Relaxed surfaces of MoRuSr2O8 (I-4)

Miller indices refer to the conventional cell with roughly a = 5.4 Å, c = 12.0 Å. A slab's termination, or an adsorbate's site, needn't be the most stable one. Unless it was free, the lattice is the bulk crystal's, which may come from another functional.

A (112) slab (4 Mo, 32 O, 4 Ru and 8 Sr atoms), relaxed in r2SCAN with the first 20 atoms held:
48
Lattice="7.1284 0 0 0 7.6295 0 0 0 28.5288" pbc="T T F"
O 2.589 3.415 11.966
O 7.099 2.384 12.474
Sr 1.004 0 12.656
Sr 4.568 1.907 12.656
Mo 1.004 3.815 12.656
Ru 4.568 5.722 12.656
O 5.592 7.155 12.866
O 2.976 6.092 13.343
O 5.196 4.289 13.492
O 2.468 1.537 14.145
O 1.058 4.214 14.384
O 5.485 1.431 15.022
O 0.548 7.23 15.189
O 5.058 6.199 15.697
Mo 6.091 0 15.878
Ru 2.527 1.907 15.878
Sr 6.091 3.815 15.878
Sr 2.527 5.722 15.878
O 3.55 3.34 16.088
O 0.935 2.278 16.566
O 6.403 1.681 7.688
O 2.563 1.337 8.565
O 4.7 7.111 8.832
O 2.049 6.094 9.121
Ru 6.612 1.944 9.353
Mo 3.1 7.535 9.418
Sr 2.937 3.671 9.521
O 0.478 3.445 9.567
Sr 6.69 5.827 9.561
O 5.061 2.471 10.107
O 0.117 0.521 10.25
O 4.514 5.304 10.933
O 3.106 0.34 11.156
O 0.412 5.266 11.818
O 3.14 0.457 16.694
O 0.409 5.429 17.368
O 6.122 0.445 17.595
O 3.432 5.192 18.253
O 5.644 3.267 18.414
Sr 0.578 1.964 19.011
O 3.033 2.237 19.021
Sr 3.976 7.479 18.977
Mo 4.055 3.73 19.107
Ru 0.453 5.766 19.128
O 1.494 7.222 19.382
O 6.011 6.258 19.742
O 1.03 4.33 19.939
O 4.279 4.073 20.755

A (101) slab (6 Mo, 48 O, 6 Ru and 12 Sr atoms), relaxed in r2SCAN with the first 24 atoms held:
72
Lattice="7.1284 0 0 -3.0456 9.9874 0 0 0 28.9395" pbc="T T F"
Sr 6.61 0.212 12.623
Sr 1.523 5.206 12.623
O 2.012 0.693 12.792
O 4.054 5.687 12.792
O 4.631 1.809 13.07
O -0.456 6.803 13.07
O -0.577 3.962 13.522
O 1.464 8.955 13.522
Mo 3.046 1.669 13.854
Mo 5.087 6.663 13.854
O 2.44 3.315 14.123
O 4.481 8.309 14.123
O 0.109 1.492 14.799
O 2.15 6.486 14.799
Ru -0.519 3.126 15.085
Ru 1.523 8.12 15.085
O 3.099 0.859 15.432
O 5.141 5.853 15.432
O 5.018 2.965 15.849
O -0.069 7.959 15.849
O 0.505 4.085 16.17
O 2.546 9.079 16.17
Sr 3.046 4.583 16.316
Sr -2.041 9.577 16.316
O 3.83 0.239 7.68
O -1.257 5.233 7.68
O 6.581 0.81 8.004
Sr 3.531 4.483 8.006
O 1.494 5.803 8.004
Sr -1.556 9.477 8.006
O 1.552 2.924 8.531
O 3.594 7.919 8.532
Mo 5.024 0.87 8.807
Mo -0.063 5.864 8.807
O 4.62 2.586 9.133
O -0.467 7.58 9.133
O 2.159 0.683 10.003
O 4.2 5.677 10.003
Ru 1.493 2.34 10.18
Ru 3.535 7.334 10.18
O -0.002 4.936 10.338
O 2.04 9.929 10.338
O -0.099 2.085 10.917
O 1.943 7.078 10.917
O 2.563 3.305 11.214
O -2.524 8.299 11.214
Sr 5.113 3.745 11.399
Sr 0.026 8.739 11.399
Sr 4.533 1.077 17.545
Sr -0.554 6.071 17.545
O -0.057 1.489 17.718
O 1.985 6.483 17.718
O 2.58 2.642 17.966
O 4.622 7.636 17.966
O 4.572 4.794 18.577
O -0.515 9.788 18.577
Mo 0.984 2.514 18.732
Mo 3.026 7.508 18.732
O 0.391 4.18 18.954
O 2.432 9.174 18.954
O 5.079 2.262 19.808
O -0.008 7.255 19.808
Ru 4.61 3.966 20.154
Ru -0.477 8.96 20.154
O 0.994 1.809 20.334
O 3.035 6.803 20.334
Sr 6.135 0.38 20.94
O 3.028 3.923 20.913
Sr 1.048 5.374 20.94
O -2.059 8.917 20.913
O -1.318 4.58 21.284
O 0.724 9.573 21.284

A (001) slab (4 Mo, 32 O, 4 Ru and 8 Sr atoms), relaxed in r2SCAN with the first 16 atoms held:
48
Lattice="7.6295 0 0 0 7.6295 0 0 0 26.3798" pbc="T T F"
Sr 0 0 11.688
Mo 3.815 0 11.688
Mo 0 3.815 11.688
Sr 3.815 3.815 11.688
O 2.384 0.399 12.658
O 1.431 3.415 12.658
O 6.199 4.214 12.658
O 5.246 7.23 12.658
O 7.155 1.537 13.722
O 4.289 2.278 13.722
O 3.34 5.352 13.722
O 0.475 6.092 13.722
Sr 1.907 1.907 14.699
Ru 5.722 1.907 14.699
Ru 1.907 5.722 14.699
Sr 5.722 5.722 14.699
O 3.339 1.65 7.754
O 0.476 2.164 7.754
O 7.154 5.465 7.754
O 4.29 5.979 7.754
Ru 1.907 1.907 8.736
Ru 5.722 5.722 8.736
Sr 5.722 1.907 8.752
Sr 1.907 5.722 8.752
O 1.584 0.411 9.673
O 2.231 3.404 9.673
O 5.399 4.226 9.672
O 6.045 7.218 9.672
O 4.2 1.449 10.731
O 7.244 2.366 10.731
O 0.385 5.263 10.731
O 3.43 6.181 10.731
O 5.383 0.453 15.663
O 6.062 3.361 15.663
O 1.568 4.268 15.663
O 2.247 7.176 15.663
O 0.342 1.513 16.708
O 3.473 2.301 16.708
O 4.157 5.328 16.708
O 7.287 6.116 16.708
Mo 0 0 17.619
Sr 3.815 0 17.646
Sr 0 3.815 17.646
Mo 3.815 3.815 17.619
O 6.211 0.268 18.612
O 5.233 3.546 18.612
O 2.396 4.083 18.612
O 1.418 7.361 18.612

A (114) slab (6 Mo, 48 O, 6 Ru and 12 Sr atoms), relaxed in r2SCAN with the first 36 atoms held:
72
Lattice="7.6295 0 0 3.8147 9.7196 0 0 0 30.4042" pbc="T T F"
Mo 3.815 8.247 12.242
Sr 7.629 8.247 12.242
O 0.399 0.251 12.367
O 3.34 5.199 12.427
O 6.092 2.409 12.714
O 5.246 7.332 12.755
O 8.104 5.78 12.886
O 3.415 0.999 12.957
O 1.537 3.154 13.302
O 10.013 7.959 13.25
Sr 5.722 4.884 13.423
Ru 9.537 4.884 13.423
Mo 3.815 1.522 14.605
Sr 7.629 1.522 14.605
O 4.214 3.246 14.73
O 7.155 8.193 14.79
O 5.246 0.607 15.119
O 2.278 5.404 15.078
O 4.289 8.775 15.249
O 7.23 3.994 15.32
O 2.384 1.234 15.614
O 5.352 6.149 15.666
Ru 5.722 7.879 15.787
Sr 9.537 7.879 15.787
Sr 3.815 4.516 16.968
Mo 7.629 4.516 16.968
O 8.029 6.24 17.093
O 7.155 1.468 17.154
O 6.092 8.398 17.441
O 1.431 3.601 17.482
O 4.289 2.049 17.613
O 3.415 6.988 17.684
O 6.199 4.229 17.977
O 9.167 9.143 18.029
Sr 1.907 1.153 18.15
Ru 5.722 1.153 18.15
O 7.273 8.86 7.869
O 4.335 9.119 8.088
O 7.516 4.851 8.194
Ru 5.812 8.424 8.745
O 5.573 6.683 8.939
Sr 9.575 8.852 8.919
Mo 7.72 5.196 9.843
O 7.08 1.939 9.929
Sr 3.933 5.201 10.037
O 8.236 6.912 10.044
O 9.181 4.251 10.297
O 4.195 2.709 10.356
O 6.073 9.154 10.376
O 3.389 7.705 10.603
O 6.27 4.638 10.837
O 5.275 0.282 10.986
Sr 1.866 1.838 11.042
Ru 5.717 2.042 11.02
Mo 3.874 7.518 19.322
Sr 7.761 7.437 19.352
O 4.282 9.253 19.42
O 3.234 4.72 19.524
O 6.043 1.691 19.814
O 5.328 6.673 19.952
O 3.418 0.142 20.064
O 8.077 5.037 20.051
Sr 5.644 4.216 20.343
O 1.204 2.44 20.357
O 10.147 7.446 20.417
Ru 1.927 4.086 20.61
O 3.773 2.805 21.308
Sr 7.553 0.633 21.534
Mo 3.655 1.039 21.593
O 1.967 4.613 22.231
O 5.157 0.524 22.357
O 2.243 0.655 22.567

A (213) slab (10 Mo, 80 O, 10 Ru and 20 Sr atoms), relaxed in r2SCAN with the first 48 atoms held:
120
Lattice="7.1284 0 0 -3.0456 23.7786 0 0 0 25.7231" pbc="T T F"
Ru 4.568 10.231 11.057
Ru -0.519 22.121 11.057
O 2.468 5.799 11.356
O 4.51 17.689 11.356
O 5.196 8.626 11.473
O 0.109 20.515 11.473
Sr 6.091 0.178 11.574
O 5.592 11.554 11.648
Sr 1.004 12.067 11.574
O 0.505 23.443 11.648
O 0.548 3.652 11.836
O 2.976 10.402 11.819
O 2.589 15.542 11.836
O -2.111 22.291 11.819
O 5.058 2.522 12.045
O -0.029 14.411 12.045
Sr 2.527 2.014 12.091
Sr 4.568 13.903 12.091
O 5.485 5.46 12.171
O 0.398 17.349 12.171
O 1.058 8.312 12.312
O 3.099 20.201 12.312
Mo 6.091 3.85 12.608
Mo 1.004 15.739 12.608
Ru 2.527 5.686 13.125
Ru 4.568 17.575 13.125
O 0.427 1.254 13.424
O 2.468 13.143 13.424
O 3.154 4.08 13.541
O -1.933 15.97 13.541
Sr 6.091 7.522 13.642
Sr 1.004 19.411 13.642
O 3.55 7.008 13.716
O -1.537 18.898 13.716
O 0.935 5.856 13.887
O 0.548 10.996 13.904
O 2.976 17.745 13.887
O 2.589 22.886 13.904
O 5.058 9.866 14.113
O -0.029 21.755 14.113
O 3.444 0.914 14.239
Sr 2.527 9.358 14.159
O 5.485 12.803 14.239
Sr -2.56 21.247 14.159
O 6.145 3.766 14.38
O 1.058 15.656 14.38
Mo -1.037 11.194 14.676
Mo 1.004 23.083 14.676
O 2.17 0.62 7.544
O 4.492 2.497 7.472
O 4.22 12.508 7.547
O -0.588 14.386 7.474
O 6.469 0.313 7.975
O 0.556 2.906 8.026
O 1.39 12.198 7.974
O 2.602 14.792 8.027
Sr -0.849 11.542 8.106
Sr 1.185 23.438 8.104
Mo 0.78 1.224 8.436
O 3.251 5.168 8.355
Mo 2.828 13.111 8.437
O -1.834 17.057 8.354
Ru 4.157 3.644 8.698
Ru -0.927 15.533 8.699
O 4.541 10.297 9.311
O -0.547 22.187 9.311
O 5.57 4.385 9.515
O 0.485 16.276 9.516
Sr 0.99 4.747 9.556
Sr 3.033 16.635 9.556
O -0.033 7.136 9.838
O 2.571 8.185 9.838
O 2.009 19.024 9.839
O -2.517 20.074 9.838
O 2.989 2.973 9.871
O 5.033 14.863 9.871
O 0.398 10.047 10.005
O 2.439 21.935 10.005
Sr 4.557 6.658 10.067
Sr -0.53 18.548 10.067
O 0.907 1.058 10.223
O 2.951 12.945 10.225
Mo 0.991 8.436 10.524
Mo 3.031 20.325 10.524
Ru 0.434 1.153 15.207
Ru 2.476 13.042 15.207
Sr 4.001 2.902 15.549
O 0.473 8.615 15.508
Sr -1.086 14.791 15.549
O 2.514 20.504 15.508
O 3.112 11.47 15.734
O -1.975 23.359 15.734
O 1.485 2.451 15.873
O 5.632 6.183 15.919
O 3.527 14.34 15.873
O 0.545 18.073 15.919
O 6.011 1.446 15.966
O 0.924 13.336 15.966
Sr 0.595 4.883 16.149
Sr 2.636 16.772 16.149
O 3.537 8.148 16.233
O -1.55 20.037 16.233
O 3.043 5.072 16.272
O -2.045 16.961 16.271
O -1.044 11.166 16.424
O 0.997 23.055 16.424
Mo 4.067 6.499 16.725
Mo -1.02 18.388 16.725
Ru 0.595 8.484 17.307
Ru 2.636 20.374 17.307
O 1.132 6.822 17.575
Sr 4.154 10.038 17.576
O 3.173 18.711 17.575
Sr -0.934 21.927 17.576
O -1.001 8.704 18.007
O 1.747 9.635 17.971
O 1.04 20.593 18.007
O 3.788 21.524 17.971
O 4.304 6.434 18.407
O -0.783 18.322 18.407

A (110) slab (4 Mo, 32 O, 4 Ru and 8 Sr atoms), relaxed in r2SCAN with the first 24 atoms held:
48
Lattice="7.1284 0 0 3.0456 6.4451 0 0 0 31.6153" pbc="T T F"
O 4.191 0.836 12.471
O 7.182 1.728 12.546
Mo 0 0 12.946
Sr 5.087 3.223 12.946
O 4.631 5.755 13.345
O 2.546 3.433 13.42
O 9.141 6.263 14.377
O 7.059 3.91 14.483
Sr 3.564 0 14.853
Ru 1.523 3.223 14.853
O 1.464 1.489 15.223
O 4.481 2.366 15.329
O 2.15 4.058 16.286
O 5.141 4.95 16.361
Sr 0 0 16.76
Mo 5.087 3.223 16.76
O 4.588 0.21 17.235
O 6.672 2.533 17.16
O 4.054 3.041 18.191
O 1.972 0.688 18.297
Ru 3.564 0 18.668
Sr 1.523 3.223 18.668
O 6.551 4.712 19.038
O 9.568 5.589 19.144
O 4.374 2.437 7.844
O 4.929 5.008 8.725
Mo 5.071 3.293 9.143
Sr 0.096 0.201 9.262
O 6.769 2.644 9.405
O 4.746 0.177 9.668
O 2.015 0.802 10.634
O 4.021 3.069 10.595
Ru 3.603 0.054 10.978
Sr 8.63 3.254 11.099
O 6.539 4.772 11.407
O 9.623 5.588 11.49
O 4.127 0.856 20.117
O 7.191 1.696 20.183
Sr 5.106 3.222 20.515
Mo 10.142 6.418 20.607
O 2.601 3.401 21.044
O 4.585 5.663 21.044
O 8.988 6.303 21.916
O 7.009 3.841 22.191
Sr 6.541 6.281 22.342
Ru 1.564 3.227 22.522
O 1.71 1.49 22.842
O 2.28 4.067 23.827
